Relaxed structures from a DFT study of Co substituting for Ru at the Σ5 (310)[001] symmetric tilt grain boundary in CsCl-type RuAl

They can include metastable forms and reference structures, such as a clean host or a free molecule. Learned potentials proposed many of the starting structures, and made any amorphous part.

A periodic cell (Al78CoRu77, net moment 1 μB), relaxed in r2SCAN with the first 24 atoms held:
156
Lattice="8.9491 0 0 0 9.4332 0 0 0 25.0331" pbc="T T T"
Ru 1.492 8.683 0.612
Ru 4.475 8.683 0.612
Ru 7.458 8.683 0.612
Al 0 4.099 0.861
Al 2.983 4.099 0.861
Al 5.966 4.099 0.861
Ru 1.492 5.923 1.692
Ru 4.475 5.923 1.692
Ru 7.458 5.923 1.692
Al 0 0.98 1.961
Al 2.983 0.98 1.961
Al 5.966 0.98 1.961
Al 0 8.631 23.527
Al 2.983 8.631 23.527
Al 5.966 8.631 23.527
Ru 1.492 3.82 23.87
Ru 4.475 3.82 23.87
Ru 7.458 3.82 23.87
Al 0 1.786 24.472
Al 2.983 1.786 24.472
Al 5.966 1.786 24.472
Ru 0 6.539 24.729
Ru 2.983 6.539 24.729
Ru 5.966 6.539 24.729
Ru 1.492 2.959 2.541
Ru 4.475 2.961 2.544
Ru 7.458 2.961 2.545
Al 0 7.751 2.633
Al 2.983 7.751 2.634
Al 5.966 7.751 2.633
Al 0 4.811 3.623
Al 2.984 4.811 3.623
Al 5.966 4.811 3.624
Ru 1.492 0.105 3.687
Ru 4.474 0.105 3.687
Ru 7.458 0.105 3.687
Al 0 2.035 4.538
Al 2.985 2.035 4.538
Al 5.967 2.036 4.538
Ru 1.491 6.719 4.488
Ru 4.475 6.719 4.488
Ru 7.457 6.719 4.488
Ru 1.492 3.876 5.486
Ru 4.476 3.877 5.492
Ru 7.458 3.877 5.492
Al 2.983 8.557 5.55
Al 5.966 8.558 5.546
Al 0.001 8.558 5.55
Ru 4.478 1.048 6.431
Ru 7.457 1.048 6.431
Ru 1.493 1.051 6.431
Al 2.988 5.799 6.372
Al 5.967 5.794 6.377
Al 8.947 5.799 6.372
Al -0.001 2.896 7.394
Al 2.987 2.896 7.394
Al 5.967 2.898 7.398
Ru 1.493 7.631 7.412
Ru 4.48 7.632 7.406
Ru 7.455 7.632 7.407
Ru 1.493 4.833 8.24
Al 2.99 0.123 8.298
Al 5.968 0.121 8.307
Al 8.947 0.123 8.298
Ru 4.475 4.83 8.255
Ru 7.462 4.83 8.255
Al 2.987 6.617 9.282
Al 5.968 6.615 9.297
Al 8.948 6.617 9.283
Ru 1.494 1.996 9.355
Ru 4.477 1.991 9.36
Ru 7.461 1.991 9.36
Al 0.018 3.958 10.02
Al 2.97 3.958 10.02
Al 5.968 3.951 10.026
Ru 1.494 8.483 10.178
Ru 4.473 8.479 10.188
Ru 7.464 8.479 10.188
Al 0.006 0.806 11.01
Al 2.982 0.806 11.01
Al 5.969 0.8 11.013
Co 1.494 5.68 11.258
Ru 4.438 5.62 11.364
Ru 7.498 5.619 11.365
Al 5.968 7.645 11.958
Al 0.012 7.659 11.959
Al 2.974 7.658 11.959
Ru 2.987 2.893 12.217
Ru 5.966 2.891 12.219
Ru 8.947 2.893 12.217
Ru 1.495 0.73 13.132
Ru 4.476 0.759 13.13
Ru 7.462 0.758 13.129
Al 0.059 5.328 13.355
Al 2.929 5.328 13.355
Al 5.968 5.322 13.367
Ru 1.493 3.488 14.231
Ru 4.467 3.511 14.215
Ru 7.468 3.511 14.214
Al 0.007 8.442 14.478
Al 2.981 8.442 14.478
Al 5.968 8.446 14.473
Ru 4.47 6.462 15.035
Ru 7.467 6.463 15.034
Al 5.968 1.683 15.15
Ru 1.494 6.468 15.074
Al 2.988 1.669 15.156
Al 8.948 1.669 15.156
Al 0.004 4.621 16.14
Al 2.983 4.621 16.14
Al 5.968 4.626 16.135
Ru 1.494 9.32 16.209
Ru 4.479 9.322 16.199
Ru 7.458 9.322 16.199
Ru 1.494 2.709 17.011
Ru 4.477 2.713 17.003
Ru 7.459 2.713 17.003
Al 5.968 7.388 17.041
Al 2.99 7.393 17.055
Al 8.946 7.393 17.054
Ru 1.493 5.553 18.012
Ru 4.477 5.555 18.003
Ru 7.459 5.555 18.003
Al 2.988 0.875 18.066
Al 5.968 0.877 18.062
Al 8.948 0.875 18.066
Al 2.986 3.634 18.889
Al 5.967 3.634 18.887
Al 8.948 3.634 18.889
Ru 1.492 8.386 18.945
Ru 4.478 8.386 18.943
Ru 7.456 8.386 18.943
Ru 1.492 1.804 19.93
Ru 4.476 1.805 19.927
Ru 7.458 1.805 19.927
Al 2.986 6.54 19.908
Al 5.967 6.539 19.906
Al 8.948 6.54 19.908
Ru 1.492 4.605 20.76
Ru 4.475 4.606 20.759
Ru 7.457 4.606 20.759
Al 2.985 9.313 20.816
Al 5.967 9.315 20.816
Al 8.948 9.313 20.816
Al -0.001 2.825 21.817
Al 2.985 2.825 21.817
Al 5.967 2.825 21.816
Ru 1.492 7.447 21.868
Ru 4.475 7.447 21.868
Ru 7.458 7.447 21.868
Al 0 5.486 22.531
Al 2.984 5.486 22.531
Al 5.966 5.486 22.531
Ru 1.492 0.952 22.699
Ru 4.475 0.952 22.699
Ru 7.458 0.952 22.699

A slab (Al78CoRu77, net moment 7.9 μB), relaxed in r2SCAN with the first 24 atoms held:
156
Lattice="8.9491 0 0 0 9.4332 0 0 0 37.64" pbc="T T F"
Al 0.002 8.624 17.707
Al 2.985 8.624 17.707
Al 5.968 8.624 17.707
Ru 1.493 3.805 18.046
Ru 4.476 3.805 18.046
Ru 7.459 3.805 18.046
Al 0.002 1.776 18.647
Al 2.985 1.776 18.647
Al 5.968 1.776 18.647
Ru 0.002 6.536 18.913
Ru 2.985 6.536 18.913
Ru 5.968 6.536 18.913
Ru 1.493 8.679 19.827
Ru 4.476 8.679 19.827
Ru 7.459 8.679 19.827
Al 0.002 4.094 20.071
Al 2.985 4.094 20.071
Al 5.968 4.094 20.071
Ru 1.493 5.921 20.908
Ru 4.476 5.921 20.908
Ru 7.459 5.921 20.908
Al 0.002 0.979 21.171
Al 2.985 0.979 21.171
Al 5.968 0.979 21.171
Ru 3.069 2.686 6.504
Ru 5.887 2.686 6.504
Co 0.002 2.672 6.586
Ru 1.526 0.929 7.474
Ru 4.478 0.903 7.498
Ru 7.431 0.928 7.476
Al 0.003 5.394 7.641
Al 2.98 5.406 7.611
Al 5.974 5.406 7.612
Ru 1.508 3.568 8.368
Ru 4.477 3.566 8.382
Ru 7.447 3.568 8.368
Al 0.003 8.401 8.437
Al 2.973 8.39 8.441
Al 5.982 8.39 8.441
Ru 4.477 6.478 9.246
Ru 1.494 6.492 9.252
Ru 7.461 6.491 9.252
Al 0.003 1.718 9.419
Al 2.979 1.712 9.441
Al 5.975 1.712 9.441
Al 0.003 4.627 10.33
Al 2.97 4.63 10.33
Al 5.983 4.63 10.331
Ru 1.493 9.287 10.321
Ru 4.478 9.28 10.312
Ru 7.462 9.287 10.32
Ru 1.491 2.726 11.225
Ru 4.477 2.732 11.218
Ru 7.462 2.726 11.225
Al 0.002 7.408 11.221
Al 2.986 7.405 11.219
Al 5.968 7.405 11.219
Al 0.002 0.842 12.199
Al 2.988 0.843 12.197
Al 5.966 0.842 12.197
Ru 1.492 5.555 12.2
Ru 4.476 5.552 12.193
Ru 7.461 5.555 12.2
Al 0.002 3.638 13.099
Al 2.985 3.64 13.096
Al 5.967 3.64 13.096
Ru 1.495 8.38 13.118
Ru 4.476 8.38 13.119
Ru 7.458 8.38 13.118
Ru 1.495 1.785 14.085
Ru 4.476 1.786 14.086
Ru 7.457 1.785 14.085
Al 0.002 6.535 14.092
Al 2.986 6.532 14.09
Al 5.966 6.532 14.09
Ru 1.493 4.602 14.955
Ru 4.476 4.601 14.954
Ru 7.459 4.601 14.955
Al 0.002 9.308 14.992
Al 2.985 9.307 14.994
Al 5.967 9.307 14.994
Al 0.002 2.808 15.983
Al 2.985 2.809 15.985
Al 5.968 2.809 15.985
Ru 1.493 7.44 16.047
Ru 4.476 7.439 16.049
Ru 7.459 7.44 16.047
Al 0.001 5.48 16.72
Al 2.984 5.48 16.72
Al 5.968 5.48 16.72
Ru 1.493 0.942 16.872
Ru 4.476 0.942 16.873
Ru 7.46 0.942 16.872
Ru 1.493 2.96 21.758
Ru 4.476 2.959 21.757
Ru 7.46 2.96 21.758
Al 0.002 7.744 21.86
Al 2.985 7.744 21.859
Al 5.967 7.744 21.859
Al 0.002 4.818 22.831
Al 2.985 4.818 22.831
Al 5.968 4.818 22.831
Ru 1.493 0.104 22.896
Ru 4.476 0.104 22.896
Ru 7.459 0.104 22.896
Ru 1.493 6.716 23.721
Ru 4.476 6.716 23.721
Ru 7.459 6.716 23.721
Al 0.002 2.025 23.753
Al 2.985 2.025 23.753
Al 5.968 2.025 23.753
Ru 1.494 3.871 24.693
Ru 4.477 3.871 24.693
Ru 7.46 3.871 24.693
Al 0.002 8.561 24.754
Al 2.985 8.561 24.754
Al 5.968 8.561 24.754
Al 0.003 5.782 25.607
Al 2.986 5.782 25.607
Al 5.969 5.782 25.607
Ru 1.494 1.042 25.653
Ru 4.477 1.042 25.653
Ru 7.46 1.042 25.653
Al 0.003 2.914 26.589
Al 2.986 2.914 26.589
Al 5.969 2.914 26.589
Ru 1.494 7.639 26.612
Ru 4.477 7.639 26.612
Ru 7.46 7.639 26.612
Al 0.004 0.091 27.541
Al 2.987 0.091 27.541
Al 5.97 0.091 27.541
Ru 1.495 4.809 27.464
Ru 4.478 4.809 27.464
Ru 7.461 4.809 27.464
Ru 1.496 2.013 28.548
Ru 4.479 2.013 28.548
Ru 7.462 2.013 28.548
Al 0.003 6.653 28.464
Al 2.986 6.653 28.464
Al 5.969 6.653 28.464
Al 0.004 3.894 29.334
Al 2.986 3.894 29.334
Al 5.97 3.894 29.334
Ru 1.496 8.554 29.496
Ru 4.479 8.554 29.496
Ru 7.462 8.554 29.496
Al 0.003 0.944 30.169
Al 2.986 0.944 30.169
Al 5.969 0.944 30.169
Ru 1.496 5.667 30.341
Ru 4.479 5.667 30.341
Ru 7.462 5.667 30.341
Al 0.003 7.44 31.14
Al 2.986 7.44 31.14
Al 5.969 7.44 31.14

A slab (Al78CoRu77, net moment 5.8 μB), relaxed in r2SCAN with the first 24 atoms held:
156
Lattice="8.9491 0 0 0 9.4332 0 0 0 37.64" pbc="T T F"
Al 0.002 8.624 17.707
Al 2.985 8.624 17.707
Al 5.968 8.624 17.707
Ru 1.493 3.805 18.046
Ru 4.476 3.805 18.046
Ru 7.459 3.805 18.046
Al 0.002 1.776 18.647
Al 2.985 1.776 18.647
Al 5.968 1.776 18.647
Ru 0.002 6.536 18.913
Ru 2.985 6.536 18.913
Ru 5.968 6.536 18.913
Ru 1.493 8.679 19.827
Ru 4.476 8.679 19.827
Ru 7.459 8.679 19.827
Al 0.002 4.094 20.071
Al 2.985 4.094 20.071
Al 5.968 4.094 20.071
Ru 1.493 5.921 20.908
Ru 4.476 5.921 20.908
Ru 7.459 5.921 20.908
Al 0.002 0.979 21.171
Al 2.985 0.979 21.171
Al 5.968 0.979 21.171
Ru 0.004 2.755 6.495
Ru 2.987 2.755 6.495
Ru 5.97 2.754 6.495
Ru 1.496 0.966 7.483
Ru 4.478 0.965 7.483
Ru 7.462 0.965 7.483
Al 0.002 5.384 7.596
Al 2.985 5.384 7.596
Al 5.968 5.384 7.596
Ru 1.494 3.552 8.397
Ru 4.477 3.552 8.397
Ru 7.46 3.552 8.397
Al 0.003 8.408 8.424
Al 2.986 8.408 8.424
Al 5.969 8.408 8.424
Ru 1.495 6.486 9.228
Ru 4.478 6.486 9.228
Ru 7.461 6.486 9.228
Al 0.003 1.701 9.443
Al 2.986 1.701 9.443
Al 5.969 1.701 9.443
Al 0.002 4.644 10.338
Al 2.986 4.644 10.338
Al 5.968 4.644 10.338
Ru 1.494 9.275 10.314
Ru 4.477 9.275 10.314
Ru 7.46 9.275 10.314
Ru 1.494 2.733 11.223
Ru 4.477 2.733 11.223
Ru 7.46 2.733 11.223
Al 0.003 7.401 11.211
Al 2.985 7.401 11.211
Al 5.969 7.401 11.211
Al 0.002 0.842 12.195
Al 2.985 0.842 12.195
Al 5.968 0.842 12.195
Ru 1.494 5.556 12.2
Ru 4.477 5.556 12.2
Ru 7.46 5.556 12.2
Al 0.002 3.638 13.1
Al 2.985 3.638 13.1
Al 5.968 3.638 13.1
Ru 1.494 8.38 13.116
Ru 4.476 8.38 13.116
Ru 7.46 8.38 13.116
Ru 1.493 1.782 14.085
Ru 4.476 1.782 14.085
Ru 7.459 1.782 14.085
Al 0.002 6.535 14.093
Al 2.985 6.535 14.093
Al 5.968 6.535 14.093
Ru 1.493 4.602 14.955
Ru 4.476 4.602 14.955
Ru 7.459 4.602 14.955
Al 0.002 9.305 14.993
Al 2.985 9.305 14.993
Al 5.968 9.305 14.993
Al 0.002 2.809 15.983
Al 2.985 2.809 15.983
Al 5.968 2.809 15.983
Ru 1.493 7.44 16.048
Ru 4.476 7.44 16.048
Ru 7.459 7.44 16.048
Al 0.002 5.479 16.721
Al 2.985 5.479 16.721
Al 5.968 5.479 16.721
Ru 1.494 0.942 16.873
Ru 4.476 0.942 16.872
Ru 7.46 0.942 16.872
Ru 1.494 2.962 21.763
Ru 4.476 2.96 21.758
Ru 7.46 2.96 21.758
Al 0.002 7.743 21.859
Al 2.984 7.742 21.859
Al 5.968 7.744 21.86
Al 0.001 4.82 22.832
Al 2.985 4.82 22.832
Al 5.968 4.819 22.832
Ru 1.493 0.103 22.895
Ru 4.474 0.104 22.896
Ru 7.462 0.104 22.896
Ru 1.493 6.714 23.723
Ru 4.476 6.716 23.721
Ru 7.46 6.716 23.722
Al 0.005 2.026 23.753
Al 2.982 2.025 23.753
Al 5.968 2.025 23.752
Ru 1.494 3.874 24.694
Ru 4.475 3.869 24.691
Ru 7.461 3.869 24.691
Al 5.969 8.57 24.74
Al 0.01 8.559 24.759
Al 2.977 8.558 24.759
Al 0.004 5.779 25.614
Al 2.984 5.779 25.613
Al 5.969 5.772 25.607
Ru 1.494 1.043 25.651
Ru 4.474 1.044 25.65
Ru 7.464 1.045 25.651
Al 0.011 2.92 26.592
Al 2.978 2.919 26.592
Al 5.968 2.91 26.589
Ru 1.494 7.628 26.632
Ru 4.492 7.644 26.596
Ru 7.446 7.644 26.596
Al 0 0.085 27.537
Al 2.989 0.084 27.537
Al 5.97 0.1 27.538
Ru 1.495 4.827 27.526
Ru 4.473 4.801 27.463
Ru 7.464 4.799 27.464
Al 3.053 6.676 28.435
Al 8.885 6.676 28.436
Ru 1.495 1.998 28.536
Ru 4.472 2.01 28.548
Al 5.969 6.641 28.466
Ru 7.468 2.012 28.551
Al 5.966 3.888 29.324
Al 0.002 3.885 29.358
Al 2.989 3.884 29.359
Ru 1.495 8.519 29.52
Ru 4.484 8.56 29.49
Ru 7.455 8.56 29.49
Al 0.012 0.937 30.169
Al 2.978 0.938 30.168
Al 5.969 0.948 30.17
Co 1.496 5.729 30.189
Ru 4.466 5.661 30.344
Ru 7.472 5.659 30.343
Al 3.012 7.421 31.118
Al 5.97 7.435 31.141
Al 8.925 7.418 31.118

A slab (Al78CoRu77, net moment 5.2 μB), relaxed in r2SCAN with the first 24 atoms held:
156
Lattice="8.9491 0 0 0 9.4332 0 0 0 37.64" pbc="T T F"
Al 0.002 8.624 17.707
Al 2.985 8.624 17.707
Al 5.968 8.624 17.707
Ru 1.493 3.805 18.046
Ru 4.476 3.805 18.046
Ru 7.459 3.805 18.046
Al 0.002 1.776 18.647
Al 2.985 1.776 18.647
Al 5.968 1.776 18.647
Ru 0.002 6.536 18.913
Ru 2.985 6.536 18.913
Ru 5.968 6.536 18.913
Ru 1.493 8.679 19.827
Ru 4.476 8.679 19.827
Ru 7.459 8.679 19.827
Al 0.002 4.094 20.071
Al 2.985 4.094 20.071
Al 5.968 4.094 20.071
Ru 1.493 5.921 20.908
Ru 4.476 5.921 20.908
Ru 7.459 5.921 20.908
Al 0.002 0.979 21.171
Al 2.985 0.979 21.171
Al 5.968 0.979 21.171
Ru 0.037 2.639 6.543
Ru 2.952 2.639 6.543
Ru 5.97 2.797 6.481
Co 1.495 0.914 7.516
Ru 4.533 0.955 7.49
Ru 7.408 0.955 7.49
Al 2.996 5.4 7.611
Al 5.969 5.371 7.588
Al 8.941 5.399 7.611
Ru 1.494 3.562 8.364
Ru 4.474 3.552 8.394
Ru 7.464 3.552 8.394
Al 3.019 8.405 8.437
Al 5.969 8.39 8.43
Al 8.919 8.404 8.436
Ru 1.495 6.494 9.229
Ru 4.483 6.478 9.239
Ru 7.456 6.478 9.239
Al 2.998 1.707 9.428
Al 8.94 1.708 9.429
Al 5.969 1.711 9.459
Al 0.007 4.638 10.34
Al 2.981 4.638 10.34
Al 5.969 4.635 10.339
Ru 1.495 9.286 10.281
Ru 4.479 9.281 10.322
Ru 7.46 9.281 10.322
Ru 1.494 2.723 11.214
Ru 4.474 2.731 11.229
Ru 7.463 2.731 11.229
Al 0.003 7.406 11.21
Al 2.985 7.406 11.21
Al 5.969 7.404 11.216
Al 0.008 0.841 12.193
Al 2.979 0.841 12.193
Al 5.969 0.842 12.201
Ru 1.494 5.562 12.198
Ru 4.476 5.557 12.2
Ru 7.461 5.557 12.201
Al 0.009 3.638 13.096
Al 2.978 3.638 13.096
Al 5.968 3.641 13.1
Ru 1.494 8.379 13.117
Ru 4.475 8.379 13.119
Ru 7.461 8.379 13.119
Ru 1.493 1.782 14.088
Ru 4.475 1.785 14.085
Ru 7.46 1.785 14.085
Al 0.002 6.535 14.093
Al 2.985 6.535 14.093
Al 5.968 6.535 14.093
Ru 1.493 4.602 14.956
Ru 4.475 4.601 14.954
Ru 7.46 4.601 14.954
Al 0.002 9.308 14.993
Al 2.985 9.308 14.993
Al 5.968 9.307 14.993
Al 0.002 2.809 15.984
Al 2.985 2.809 15.984
Al 5.968 2.809 15.983
Ru 1.493 7.442 16.044
Ru 4.476 7.44 16.049
Ru 7.46 7.44 16.049
Al 0.002 5.48 16.721
Al 2.984 5.48 16.721
Al 5.968 5.479 16.72
Ru 1.494 0.942 16.873
Ru 4.476 0.942 16.873
Ru 7.46 0.942 16.872
Ru 1.493 2.96 21.758
Ru 4.476 2.96 21.758
Ru 7.46 2.959 21.758
Al 0.001 7.744 21.859
Al 2.985 7.744 21.859
Al 5.968 7.744 21.859
Al 0.002 4.818 22.831
Al 2.985 4.818 22.831
Al 5.968 4.818 22.831
Ru 1.493 0.104 22.896
Ru 4.476 0.104 22.896
Ru 7.459 0.104 22.896
Ru 1.493 6.716 23.721
Ru 4.476 6.716 23.721
Ru 7.459 6.716 23.721
Al 0.002 2.025 23.753
Al 2.985 2.025 23.753
Al 5.968 2.025 23.753
Ru 1.494 3.871 24.693
Ru 4.477 3.871 24.693
Ru 7.46 3.871 24.693
Al 0.002 8.561 24.753
Al 2.985 8.561 24.753
Al 5.968 8.561 24.754
Al 0.003 5.782 25.607
Al 2.986 5.782 25.607
Al 5.969 5.782 25.607
Ru 1.494 1.042 25.653
Ru 4.477 1.042 25.653
Ru 7.46 1.042 25.653
Al 0.003 2.914 26.589
Al 2.986 2.914 26.589
Al 5.969 2.914 26.589
Ru 1.494 7.639 26.612
Ru 4.477 7.639 26.612
Ru 7.46 7.639 26.612
Al 0.004 0.091 27.541
Al 2.987 0.091 27.541
Al 5.97 0.091 27.541
Ru 1.495 4.809 27.464
Ru 4.478 4.809 27.464
Ru 7.461 4.809 27.464
Ru 1.496 2.013 28.548
Ru 4.479 2.013 28.548
Ru 7.462 2.013 28.548
Al 0.003 6.653 28.464
Al 2.986 6.653 28.464
Al 5.969 6.653 28.464
Al 0.004 3.894 29.334
Al 2.986 3.894 29.334
Al 5.97 3.894 29.334
Ru 1.496 8.554 29.495
Ru 4.479 8.554 29.496
Ru 7.462 8.554 29.496
Al 0.003 0.944 30.169
Al 2.986 0.944 30.169
Al 5.969 0.944 30.169
Ru 1.496 5.667 30.341
Ru 4.479 5.667 30.341
Ru 7.462 5.667 30.341
Al 0.003 7.44 31.14
Al 2.986 7.44 31.14
Al 5.969 7.44 31.14

A slab (Al78CoRu77, net moment 1.6 μB), relaxed in r2SCAN with the first 24 atoms held:
156
Lattice="8.9491 0 0 0 9.4332 0 0 0 37.64" pbc="T T F"
Al 0.002 8.624 17.707
Al 2.985 8.624 17.707
Al 5.968 8.624 17.707
Ru 1.493 3.805 18.046
Ru 4.476 3.805 18.046
Ru 7.459 3.805 18.046
Al 0.002 1.776 18.647
Al 2.985 1.776 18.647
Al 5.968 1.776 18.647
Ru 0.002 6.536 18.913
Ru 2.985 6.536 18.913
Ru 5.968 6.536 18.913
Ru 1.493 8.679 19.827
Ru 4.476 8.679 19.827
Ru 7.459 8.679 19.827
Al 0.002 4.094 20.071
Al 2.985 4.094 20.071
Al 5.968 4.094 20.071
Ru 1.493 5.921 20.908
Ru 4.476 5.921 20.908
Ru 7.459 5.921 20.908
Al 0.002 0.979 21.171
Al 2.985 0.979 21.171
Al 5.968 0.979 21.171
Ru 3.039 2.676 6.511
Ru 5.917 2.676 6.511
Co 0.003 2.72 6.576
Ru 1.492 0.926 7.484
Ru 4.478 0.908 7.496
Ru 7.466 0.925 7.485
Al 0.003 5.388 7.635
Al 2.977 5.413 7.613
Al 5.977 5.413 7.613
Ru 1.51 3.573 8.376
Ru 4.477 3.57 8.364
Ru 7.446 3.573 8.376
Al 0.003 8.397 8.438
Al 2.964 8.397 8.442
Al 5.99 8.397 8.442
Ru 4.478 6.485 9.242
Ru 1.492 6.492 9.253
Ru 7.463 6.491 9.252
Al 0.003 1.717 9.424
Al 2.971 1.709 9.429
Al 5.983 1.709 9.429
Al 0.003 4.631 10.336
Al 2.973 4.632 10.33
Al 5.98 4.632 10.33
Ru 1.491 9.284 10.326
Ru 4.478 9.283 10.308
Ru 7.463 9.284 10.326
Ru 1.493 2.728 11.225
Ru 4.477 2.732 11.209
Ru 7.46 2.728 11.225
Al 0.002 7.406 11.225
Al 2.987 7.406 11.219
Al 5.967 7.407 11.219
Al 0.002 0.845 12.2
Al 2.989 0.845 12.194
Al 5.964 0.844 12.194
Ru 1.494 5.555 12.201
Ru 4.477 5.553 12.192
Ru 7.459 5.555 12.201
Al 0.002 3.638 13.099
Al 2.988 3.639 13.094
Al 5.965 3.639 13.094
Ru 1.496 8.381 13.119
Ru 4.476 8.381 13.118
Ru 7.457 8.381 13.119
Ru 1.496 1.786 14.084
Ru 4.476 1.786 14.084
Ru 7.456 1.786 14.084
Al 0.002 6.536 14.092
Al 2.987 6.534 14.09
Al 5.965 6.534 14.09
Ru 1.493 4.602 14.954
Ru 4.476 4.602 14.954
Ru 7.458 4.602 14.954
Al 0.002 9.309 14.993
Al 2.986 9.308 14.994
Al 5.967 9.308 14.994
Al 0.002 2.809 15.982
Al 2.985 2.809 15.984
Al 5.967 2.81 15.984
Ru 1.493 7.44 16.047
Ru 4.476 7.44 16.048
Ru 7.46 7.44 16.047
Al 0.001 5.48 16.72
Al 2.984 5.48 16.72
Al 5.968 5.48 16.72
Ru 1.493 0.943 16.872
Ru 4.476 0.942 16.873
Ru 7.46 0.943 16.872
Ru 1.493 2.96 21.758
Ru 4.476 2.959 21.758
Ru 7.46 2.96 21.758
Al 0.002 7.744 21.86
Al 2.985 7.744 21.859
Al 5.967 7.744 21.859
Al 0.002 4.818 22.831
Al 2.985 4.818 22.831
Al 5.968 4.818 22.831
Ru 1.493 0.104 22.896
Ru 4.476 0.104 22.896
Ru 7.459 0.104 22.896
Ru 1.493 6.716 23.721
Ru 4.476 6.716 23.721
Ru 7.459 6.716 23.721
Al 0.002 2.025 23.753
Al 2.985 2.025 23.753
Al 5.968 2.025 23.753
Ru 1.494 3.871 24.693
Ru 4.477 3.871 24.693
Ru 7.46 3.871 24.693
Al 0.002 8.561 24.754
Al 2.985 8.561 24.754
Al 5.968 8.561 24.754
Al 0.003 5.782 25.607
Al 2.986 5.782 25.607
Al 5.969 5.782 25.607
Ru 1.494 1.042 25.653
Ru 4.477 1.042 25.653
Ru 7.46 1.042 25.653
Al 0.003 2.914 26.589
Al 2.986 2.914 26.589
Al 5.969 2.914 26.589
Ru 1.494 7.639 26.612
Ru 4.477 7.639 26.612
Ru 7.46 7.639 26.612
Al 0.004 0.091 27.541
Al 2.987 0.091 27.541
Al 5.97 0.091 27.541
Ru 1.495 4.809 27.464
Ru 4.478 4.809 27.465
Ru 7.461 4.809 27.464
Ru 1.496 2.013 28.548
Ru 4.479 2.013 28.548
Ru 7.462 2.013 28.548
Al 0.003 6.653 28.464
Al 2.986 6.653 28.464
Al 5.969 6.653 28.464
Al 0.004 3.894 29.334
Al 2.986 3.894 29.334
Al 5.97 3.894 29.334
Ru 1.496 8.554 29.496
Ru 4.479 8.554 29.496
Ru 7.462 8.554 29.496
Al 0.003 0.944 30.169
Al 2.986 0.944 30.169
Al 5.969 0.944 30.169
Ru 1.496 5.667 30.341
Ru 4.479 5.667 30.341
Ru 7.462 5.667 30.341
Al 0.003 7.441 31.14
Al 2.986 7.44 31.14
Al 5.969 7.44 31.14
